Relaxed structures from a DFT study of one Al atom on free-standing monolayer 1H-MoS2 with Nb in place of one Mo

They can include metastable forms and reference structures, such as a clean host or a free molecule. Learned potentials proposed many of the starting structures, and made any amorphous part.

A slab (AlMo26NbS54), relaxed in r2SCAN+rVV10:
82
Lattice="14.2758 8.2421 0 -14.2758 8.2421 0 0 0 17" pbc="T T F"
S -3.176 1.833 6.084
S 3.174 1.833 6.084
S -0.001 1.865 6.082
S -7.937 4.582 6.067
S -4.762 4.58 6.067
S -1.594 4.58 6.075
S 1.592 4.58 6.075
S 4.76 4.58 6.068
S 7.934 4.582 6.067
S -12.662 7.31 6.082
S -9.514 7.332 6.075
S -6.345 7.326 6.063
S -3.174 7.327 6.062
S -0.001 7.321 6.067
S 3.172 7.327 6.062
S 6.343 7.326 6.062
S 9.512 7.331 6.075
S 12.66 7.31 6.082
S -7.93 10.076 6.068
S -4.76 10.073 6.063
S -1.587 10.071 6.067
S 1.585 10.071 6.067
S 4.758 10.073 6.062
S 7.928 10.076 6.068
S -3.171 12.815 6.075
S -0.001 12.818 6.084
S 3.169 12.815 6.075
Mo -4.769 2.753 7.63
Mo -1.611 2.763 7.643
Mo 1.609 2.763 7.643
Mo 4.767 2.753 7.63
Mo -9.517 5.494 7.629
Mo -6.348 5.497 7.621
Mo -3.179 5.504 7.625
Mo -0.001 5.496 7.629
Mo 3.177 5.503 7.625
Mo 6.346 5.497 7.622
Mo 9.515 5.494 7.629
Mo -7.922 8.243 7.625
Mo -4.76 8.242 7.62
Mo -1.588 8.239 7.621
Mo 1.586 8.239 7.621
Mo 4.757 8.242 7.619
Mo 7.919 8.243 7.625
Mo -11.079 8.255 7.643
Mo 11.077 8.255 7.643
Mo -6.343 10.99 7.622
Mo -3.178 10.98 7.625
Mo -0.001 10.978 7.63
Mo 3.176 10.98 7.625
Mo 6.341 10.99 7.621
Mo -1.589 13.708 7.643
Mo 1.587 13.709 7.643
Nb -0.001 0 7.654
S -3.199 1.846 9.198
S 3.196 1.846 9.198
S -0.001 1.902 9.237
S -7.931 4.578 9.18
S -4.767 4.587 9.182
S -1.599 4.601 9.188
S 1.597 4.602 9.188
S 4.765 4.587 9.182
S 7.928 4.578 9.18
S -12.63 7.291 9.237
S -9.493 7.325 9.188
S -6.339 7.326 9.179
S -3.176 7.332 9.179
S -0.001 7.328 9.18
S 3.174 7.332 9.179
S 6.337 7.326 9.179
S 9.49 7.325 9.188
S 12.628 7.291 9.237
S -7.921 10.076 9.182
S -4.763 10.068 9.179
S -1.591 10.063 9.182
S 1.588 10.063 9.182
S 4.761 10.068 9.179
S 7.919 10.076 9.182
S -3.187 12.8 9.188
S -0.001 12.792 9.198
S 3.185 12.8 9.188
Al -0.001 0 10.938

A slab (AlMo26NbS54), relaxed in r2SCAN+rVV10:
82
Lattice="14.2758 8.2421 0 -14.2758 8.2421 0 0 0 17" pbc="T T F"
S 1.611 15.551 6.047
S -3.161 1.836 6.106
S 3.163 1.84 6.074
S -0.01 1.877 6.083
S -7.927 4.58 6.059
S -4.757 4.58 6.074
S -1.588 4.579 6.1
S 1.591 4.591 6.072
S 4.758 4.583 6.06
S -9.516 7.327 6.058
S -6.347 7.323 6.058
S -3.176 7.319 6.067
S 0.005 7.323 6.067
S 3.179 7.332 6.057
S 6.351 7.329 6.057
S 9.515 7.322 6.064
S -7.938 10.073 6.056
S -4.766 10.066 6.054
S -1.588 10.064 6.058
S 1.59 10.073 6.054
S 4.768 10.075 6.053
S 7.943 10.08 6.068
S -6.348 12.817 6.054
S -3.18 12.806 6.056
S -0.002 12.816 6.061
S 3.179 12.814 6.053
S -1.622 15.544 6.051
Mo -4.765 2.762 7.637
Mo 1.601 2.781 7.639
Mo 4.761 2.752 7.618
Mo -9.515 5.493 7.613
Mo -6.351 5.498 7.623
Mo -3.19 5.503 7.637
Mo 0.019 5.505 7.635
Mo 3.183 5.509 7.622
Mo 6.347 5.496 7.613
Mo -11.091 8.243 7.622
Mo -7.931 8.241 7.614
Mo -4.765 8.242 7.617
Mo -1.587 8.239 7.62
Mo 1.594 8.248 7.616
Mo 4.766 8.247 7.612
Mo 7.931 8.241 7.62
Mo 11.089 8.221 7.634
Mo -6.35 10.985 7.61
Mo -3.181 10.977 7.612
Mo 0.001 10.983 7.612
Mo 3.181 10.986 7.61
Mo 6.346 10.992 7.617
Mo -4.766 13.725 7.615
Mo -1.599 13.71 7.62
Mo 1.596 13.717 7.615
Nb -0.009 16.464 7.633
Mo -1.591 2.764 7.667
S 0.031 1.849 9.233
S -4.781 4.594 9.195
S -1.586 4.631 9.212
S 1.615 4.609 9.197
S 4.768 4.585 9.174
S -9.509 7.323 9.173
S -6.352 7.332 9.175
S -3.182 7.344 9.181
S 0.011 7.347 9.179
S 3.184 7.342 9.174
S 6.345 7.325 9.172
S 9.498 7.305 9.18
S 11.071 10.049 9.208
S -11.088 10.075 9.178
S -7.931 10.073 9.17
S -4.768 10.072 9.17
S -1.588 10.072 9.17
S 1.592 10.079 9.169
S 4.762 10.074 9.17
S 7.918 10.072 9.179
S -6.35 12.813 9.17
S -3.184 12.798 9.173
S 0.002 12.808 9.169
S 3.181 12.809 9.17
S 6.338 12.822 9.175
S -1.624 15.518 9.211
S 1.626 15.534 9.198
Al -1.568 2.751 10.954

A slab (AlMo26NbS54), relaxed in r2SCAN+rVV10:
82
Lattice="14.2758 8.2421 0 -14.2758 8.2421 0 0 0 17" pbc="T T F"
S -0.002 1.854 6.039
S -7.934 4.58 6.035
S -4.759 4.578 6.031
S -1.59 4.579 6.037
S 1.587 4.579 6.038
S 4.756 4.577 6.032
S 7.931 4.58 6.036
S -9.507 7.327 6.039
S -6.339 7.325 6.029
S -3.17 7.327 6.031
S -0.001 7.324 6.035
S 3.167 7.327 6.031
S 6.336 7.325 6.029
S 9.504 7.327 6.04
S -11.102 10.072 6.046
S -7.928 10.074 6.034
S -4.755 10.074 6.035
S -1.584 10.073 6.044
S 1.581 10.073 6.043
S 4.753 10.074 6.035
S 7.924 10.074 6.033
S 11.099 10.072 6.046
S -3.171 12.818 6.055
S -0.002 12.823 6.079
S 3.167 12.818 6.054
S -1.62 15.546 6.058
S 1.616 15.546 6.057
Nb -0.001 0.005 7.632
Mo 4.764 2.75 7.593
Mo -1.6 2.76 7.604
Mo 1.597 2.76 7.604
Mo -9.511 5.495 7.601
Mo -6.343 5.495 7.588
Mo -3.175 5.499 7.589
Mo -0.002 5.496 7.593
Mo 3.172 5.499 7.59
Mo 6.34 5.495 7.588
Mo 9.508 5.494 7.601
Mo -11.069 8.249 7.604
Mo -7.917 8.241 7.591
Mo -4.756 8.24 7.588
Mo -1.588 8.237 7.594
Mo 1.585 8.237 7.594
Mo 4.753 8.24 7.588
Mo 7.914 8.241 7.591
Mo 11.066 8.25 7.604
Mo -6.344 10.989 7.591
Mo -3.176 10.981 7.602
Mo -0.001 10.971 7.607
Mo 3.173 10.981 7.602
Mo 6.341 10.989 7.59
Mo 9.508 10.992 7.593
Mo -1.606 13.715 7.631
Mo 1.602 13.716 7.631
S -7.923 4.577 9.149
S -4.761 4.583 9.146
S 4.758 4.582 9.146
S 7.919 4.576 9.149
S -6.335 7.323 9.146
S -3.176 7.324 9.148
S 3.172 7.324 9.148
S 6.332 7.323 9.146
S -7.924 10.074 9.147
S 4.762 10.066 9.15
S 7.921 10.074 9.147
S -3.191 1.846 9.155
S 3.188 1.845 9.155
S -0.002 1.887 9.193
S -1.594 4.592 9.152
S 1.591 4.592 9.152
S -12.627 7.31 9.211
S -9.485 7.328 9.156
S -0.001 7.322 9.15
S 9.481 7.329 9.157
S 12.624 7.31 9.211
S -4.765 10.065 9.15
S -1.594 10.054 9.158
S 1.591 10.055 9.158
S -3.201 12.8 9.171
S -0.001 12.798 9.187
S 3.199 12.8 9.171
Al -0.004 14.762 10.971

A slab (AlMo26NbS54), relaxed in r2SCAN+rVV10:
82
Lattice="14.2758 8.2421 0 -14.2758 8.2421 0 0 0 17" pbc="T T F"
S 12.557 7.609 6.825
S 3.111 1.809 6.946
S -3.23 2.013 6.92
S -0.038 1.953 6.922
S 4.745 4.545 6.935
S -7.914 4.607 6.935
S 1.575 4.602 6.941
S 7.888 4.595 6.937
S -4.77 4.69 6.934
S -1.605 4.674 6.94
S 3.247 7.247 6.932
S -9.563 7.329 6.942
S 6.348 7.311 6.936
S -6.393 7.354 6.94
S -3.168 7.42 6.947
S 0.008 7.361 6.948
S 9.431 7.423 6.932
S 1.879 9.884 6.85
S -4.936 10.043 6.87
S 4.887 10.037 6.925
S -8.016 10.069 6.936
S 7.948 10.137 6.938
S 0.289 12.57 6.878
S 1.516 15.51 6.945
S -1.567 10.218 7.004
S -3.233 12.832 6.957
S 3.259 12.765 6.96
Nb -0.057 0.118 8.5
Mo 4.699 2.728 8.5
Mo 1.559 2.786 8.5
Mo -4.779 2.88 8.5
Mo -1.633 2.863 8.5
Mo -9.489 5.498 8.5
Mo -6.362 5.547 8.501
Mo -0.003 5.542 8.5
Mo 3.19 5.458 8.5
Mo 6.317 5.481 8.5
Mo -3.186 5.595 8.501
Mo 9.414 5.593 8.5
Mo -11.158 8.218 8.5
Mo 1.694 8.153 8.5
Mo 4.807 8.212 8.5
Mo -7.986 8.252 8.5
Mo -4.816 8.278 8.5
Mo -1.568 8.306 8.5
Mo 7.89 8.295 8.5
Mo 10.937 8.482 8.5
Mo 0.491 10.734 8.5
Mo -3.511 10.916 8.5
Mo 3.335 10.888 8.5
Mo -6.44 10.982 8.5
Mo 6.392 11.019 8.5
Mo -1.401 12.225 8.5
Mo 1.643 13.637 8.5
Al -2.191 14.489 8.5
S -1.567 10.219 9.996
S -3.233 12.833 10.043
S 3.259 12.765 10.041
S 3.111 1.808 10.055
S -3.23 2.013 10.081
S -0.038 1.952 10.079
S 4.746 4.545 10.065
S -7.915 4.607 10.065
S 1.575 4.602 10.06
S 7.888 4.595 10.063
S -4.77 4.69 10.068
S -1.605 4.674 10.061
S 3.247 7.247 10.069
S -9.563 7.329 10.059
S 6.348 7.311 10.065
S -6.393 7.354 10.061
S -3.168 7.42 10.054
S 0.008 7.361 10.053
S 9.431 7.422 10.069
S -4.936 10.043 10.131
S 4.887 10.037 10.075
S -8.015 10.069 10.065
S 7.948 10.137 10.063
S 0.289 12.57 10.122
S 1.516 15.51 10.055
S 12.557 7.609 10.175
S 1.879 9.884 10.15

A slab (AlMo26NbS54), relaxed in r2SCAN+rVV10:
82
Lattice="14.2758 8.2421 0 -14.2758 8.2421 0 0 0 17" pbc="T T F"
S 0.042 1.868 6.252
S -7.907 4.564 6.32
S -1.598 4.584 6.283
S 1.613 4.578 6.291
S 4.783 4.58 6.292
S -12.638 7.296 6.264
S -9.489 7.315 6.291
S -6.323 7.3 6.309
S -3.168 7.292 6.314
S 0.012 7.318 6.288
S 3.197 7.326 6.295
S 6.376 7.339 6.315
S 9.506 7.333 6.284
S -11.084 10.081 6.294
S -7.912 10.066 6.29
S -4.746 10.052 6.295
S -1.576 10.052 6.291
S 1.602 10.06 6.29
S 4.792 10.067 6.31
S -6.332 12.814 6.288
S -3.159 12.798 6.291
S 0.003 12.8 6.294
S 3.196 12.801 6.291
S -1.597 15.513 6.252
S -3.213 1.855 6.393
S -4.748 4.492 6.421
S 8.011 10.107 6.421
Mo -1.536 2.716 7.79
Mo 0.016 5.485 7.838
Mo 3.195 5.496 7.849
Nb -14.255 8.229 7.836
Mo -11.07 8.239 7.842
Mo 1.6 8.23 7.847
Mo 11.155 8.213 7.79
Mo -9.495 10.989 7.848
Mo -6.328 10.982 7.847
Mo -3.162 10.968 7.849
Mo 0.011 10.969 7.847
Mo -4.743 13.727 7.839
Mo 1.605 13.709 7.842
Mo 1.616 2.76 7.857
Mo -9.505 5.487 7.857
Mo -6.349 5.496 7.896
Mo -3.163 5.482 7.9
Mo 6.365 5.491 7.853
Mo -7.912 8.237 7.851
Mo -4.745 8.23 7.863
Mo -1.573 8.226 7.852
Mo 4.775 8.235 7.863
Mo 7.946 8.24 7.9
Mo 3.186 10.975 7.851
Mo 6.341 10.992 7.896
Mo -1.583 13.704 7.857
Mo -4.731 2.731 8.091
S -1.561 4.532 9.387
S -7.946 4.587 9.445
S 1.611 4.594 9.403
S 4.779 4.575 9.406
S -12.634 7.294 9.413
S -9.5 7.326 9.405
S -6.34 7.344 9.427
S -3.151 7.332 9.429
S 0.015 7.309 9.403
S 3.183 7.319 9.409
S 6.35 7.304 9.43
S 9.57 7.327 9.388
S -11.074 10.068 9.399
S -7.913 10.073 9.404
S -4.748 10.066 9.409
S -1.573 10.057 9.406
S 1.595 10.057 9.404
S 4.745 10.06 9.427
S -6.322 12.816 9.404
S -3.173 12.791 9.403
S 0.019 12.797 9.399
S 3.181 12.805 9.405
S 0.022 1.832 9.491
S -4.775 4.671 9.488
S 7.843 10.042 9.489
S -1.575 15.548 9.491
Al -2.211 1.275 9.903
S -3.867 2.232 10.748

A slab (AlMo26NbS54), relaxed in r2SCAN+rVV10:
82
Lattice="14.2758 8.2421 0 -14.2758 8.2421 0 0 0 17" pbc="T T F"
S 0.021 1.827 5.724
S -12.668 7.32 5.724
S 9.499 7.318 5.724
S 11.103 10.05 5.726
S -3.174 12.782 5.724
S -0.004 12.805 5.725
S -1.605 15.539 5.683
S -4.755 4.558 5.764
S -1.581 4.563 5.763
S 1.595 4.571 5.766
S 4.76 4.568 5.769
S -9.504 7.311 5.766
S -6.335 7.304 5.772
S -3.169 7.306 5.769
S 0.002 7.312 5.769
S 3.174 7.319 5.773
S 6.345 7.32 5.771
S -4.748 10.049 5.771
S -11.095 10.06 5.769
S -7.924 10.054 5.769
S -1.59 10.054 5.767
S 1.585 10.06 5.764
S 4.759 10.06 5.769
S 7.928 10.053 5.766
S -6.35 12.8 5.76
S 3.177 12.807 5.762
S 6.349 12.803 5.769
Mo 11.106 8.187 7.241
Mo -1.617 13.74 7.24
Mo -1.588 2.712 7.301
Mo 1.594 2.739 7.32
Mo -6.337 5.47 7.326
Mo -3.167 5.472 7.321
Mo 0.005 5.477 7.322
Mo 3.175 5.487 7.327
Mo 6.349 5.485 7.322
Mo -11.091 8.226 7.32
Mo -7.921 8.222 7.327
Mo -4.75 8.221 7.33
Mo -1.585 8.224 7.326
Mo 1.584 8.234 7.326
Mo 4.76 8.233 7.33
Mo 7.939 8.226 7.324
Mo -9.51 10.976 7.324
Mo -6.336 10.971 7.322
Mo -3.167 10.978 7.324
Mo -0.008 10.987 7.307
Mo 3.171 10.978 7.32
Mo 6.346 10.973 7.325
Mo 9.526 10.956 7.307
Mo -4.744 13.727 7.292
Mo 1.57 13.726 7.301
Mo 4.761 13.722 7.322
Nb -0.017 16.457 7.295
S 11.133 9.996 8.834
S -0.036 12.859 8.834
S -0.011 1.816 8.878
S -4.746 4.542 8.875
S -1.584 4.542 8.869
S 1.59 4.565 8.881
S 4.764 4.566 8.88
S -9.512 7.309 8.88
S -6.337 7.301 8.884
S -3.165 7.3 8.883
S 0.002 7.309 8.881
S 3.17 7.319 8.885
S 6.351 7.313 8.882
S 9.564 7.286 8.885
S -11.1 10.057 8.876
S -7.923 10.058 8.88
S -4.752 10.058 8.882
S -1.579 10.061 8.876
S 1.576 10.076 8.875
S 4.755 10.066 8.883
S 7.939 10.06 8.876
S -6.331 12.811 8.865
S 3.158 12.815 8.868
S 6.346 12.804 8.88
S -3.169 12.854 8.885
S 1.583 15.54 8.878
Al -2.263 15.157 9.55
S -1.381 15.665 11.317

A slab (AlMo26NbS54), relaxed in r2SCAN+rVV10:
82
Lattice="14.2758 8.2421 0 -14.2758 8.2421 0 0 0 17" pbc="T T F"
S -0.002 1.866 6.047
S 3.172 1.836 6.061
S -7.931 4.582 6.054
S -4.76 4.578 6.056
S -1.593 4.584 6.058
S 1.583 4.592 6.053
S 4.752 4.586 6.055
S 7.927 4.589 6.067
S -12.656 7.312 6.051
S -9.505 7.331 6.057
S -6.34 7.328 6.054
S -3.173 7.33 6.059
S -0.008 7.333 6.06
S 3.161 7.338 6.054
S 6.331 7.333 6.058
S 9.499 7.329 6.072
S -7.927 10.081 6.059
S -4.755 10.078 6.068
S -1.593 10.079 6.075
S 1.569 10.085 6.07
S 4.748 10.082 6.057
S 7.923 10.075 6.06
S 11.096 10.066 6.074
S -3.177 12.824 6.101
S -0.014 12.833 6.107
S 3.172 12.826 6.065
S -1.626 15.541 6.084
Mo -1.598 2.762 7.622
Mo 1.593 2.77 7.616
Mo 4.759 2.755 7.612
Mo -9.508 5.499 7.616
Mo -6.344 5.497 7.611
Mo -3.176 5.5 7.614
Mo -0.005 5.502 7.614
Mo 3.166 5.508 7.61
Mo 6.33 5.502 7.616
Mo 9.493 5.51 7.636
Nb -14.259 8.249 7.633
Mo -11.079 8.249 7.621
Mo -7.921 8.245 7.612
Mo -4.76 8.24 7.618
Mo -1.592 8.24 7.624
Mo 1.579 8.247 7.618
Mo 7.908 8.248 7.623
Mo 11.062 8.243 7.639
Mo 4.746 8.25 7.613
Mo -6.347 10.995 7.621
Mo -3.176 10.975 7.639
Mo -0.014 10.98 7.639
Mo 3.169 10.994 7.621
Mo 6.338 10.995 7.613
Mo 9.507 10.993 7.618
Mo 1.606 13.74 7.635
Mo -1.603 13.728 7.667
S -3.186 1.849 9.178
S 3.177 1.844 9.169
S 0.005 1.887 9.198
S -7.926 4.582 9.17
S -4.763 4.583 9.17
S -1.593 4.591 9.173
S 1.587 4.596 9.171
S 4.746 4.585 9.169
S 7.902 4.582 9.18
S -12.632 7.323 9.212
S -9.496 7.332 9.174
S -6.344 7.323 9.171
S -3.178 7.321 9.176
S -0.003 7.324 9.175
S 3.165 7.333 9.171
S 6.321 7.333 9.175
S 9.472 7.341 9.197
S 12.654 7.348 9.233
S -7.934 10.077 9.17
S -4.775 10.061 9.182
S -1.593 10.051 9.197
S 1.589 10.067 9.181
S 4.754 10.079 9.172
S 7.916 10.083 9.174
S -3.223 12.8 9.213
S 0.032 12.809 9.209
S 3.195 12.82 9.181
Al -1.604 13.756 10.953

A slab (AlMo26NbS54), relaxed in r2SCAN+rVV10:
82
Lattice="14.2758 8.2421 0 -14.2758 8.2421 0 0 0 17" pbc="T T F"
S 3.168 1.838 6.047
S -7.938 4.583 6.037
S -4.767 4.579 6.044
S 1.588 4.591 6.04
S 4.756 4.586 6.035
S 7.927 4.582 6.036
S -12.675 7.318 6.04
S -9.521 7.33 6.039
S -6.351 7.325 6.033
S -3.179 7.325 6.036
S -0.005 7.327 6.037
S 3.169 7.336 6.031
S 6.342 7.332 6.036
S -7.938 10.076 6.033
S -4.769 10.07 6.031
S -1.594 10.072 6.035
S 1.58 10.077 6.033
S 4.755 10.079 6.033
S 7.926 10.081 6.045
S -3.182 12.812 6.04
S -0.008 12.821 6.047
S 3.167 12.822 6.039
S -3.176 1.833 6.08
S -0.009 1.873 6.058
S -1.595 4.58 6.055
S 9.51 7.333 6.055
S 12.648 7.312 6.058
Nb -0.001 0 7.632
Mo -4.78 2.759 7.608
Mo -1.601 2.776 7.632
Mo 1.606 2.777 7.604
Mo 4.76 2.755 7.594
Mo -9.521 5.497 7.595
Mo -6.354 5.5 7.596
Mo -3.184 5.503 7.603
Mo -0.001 5.504 7.602
Mo 3.174 5.511 7.593
Mo 6.34 5.5 7.592
Mo 9.508 5.49 7.601
Mo -11.092 8.249 7.606
Mo -7.932 8.243 7.591
Mo -4.767 8.242 7.59
Mo -1.593 8.243 7.592
Mo 1.583 8.248 7.589
Mo 4.754 8.249 7.59
Mo 7.917 8.247 7.603
Mo 11.07 8.24 7.632
Mo -6.352 10.989 7.589
Mo -3.187 10.979 7.593
Mo -0.006 10.984 7.594
Mo 3.17 10.989 7.591
Mo 6.335 10.994 7.596
Mo -1.603 13.704 7.605
Mo 1.585 13.723 7.605
S 4.758 4.588 9.149
S 7.919 4.574 9.15
S -6.351 7.331 9.15
S 3.17 7.34 9.148
S -7.933 10.076 9.147
S -4.772 10.068 9.148
S -1.595 10.069 9.149
S 1.583 10.073 9.148
S 4.751 10.076 9.15
S -3.198 1.845 9.187
S 3.188 1.842 9.156
S 0.013 1.898 9.212
S -7.94 4.584 9.152
S -4.777 4.596 9.159
S -1.595 4.615 9.172
S 1.6 4.609 9.157
S -12.648 7.302 9.194
S -9.508 7.328 9.154
S -3.182 7.337 9.152
S -0.002 7.338 9.15
S 6.33 7.329 9.151
S 9.48 7.315 9.171
S 7.907 10.081 9.159
S -3.193 12.793 9.157
S -0.002 12.802 9.156
S 3.175 12.812 9.154
S -1.638 15.523 9.211
Al 12.773 9.102 10.969
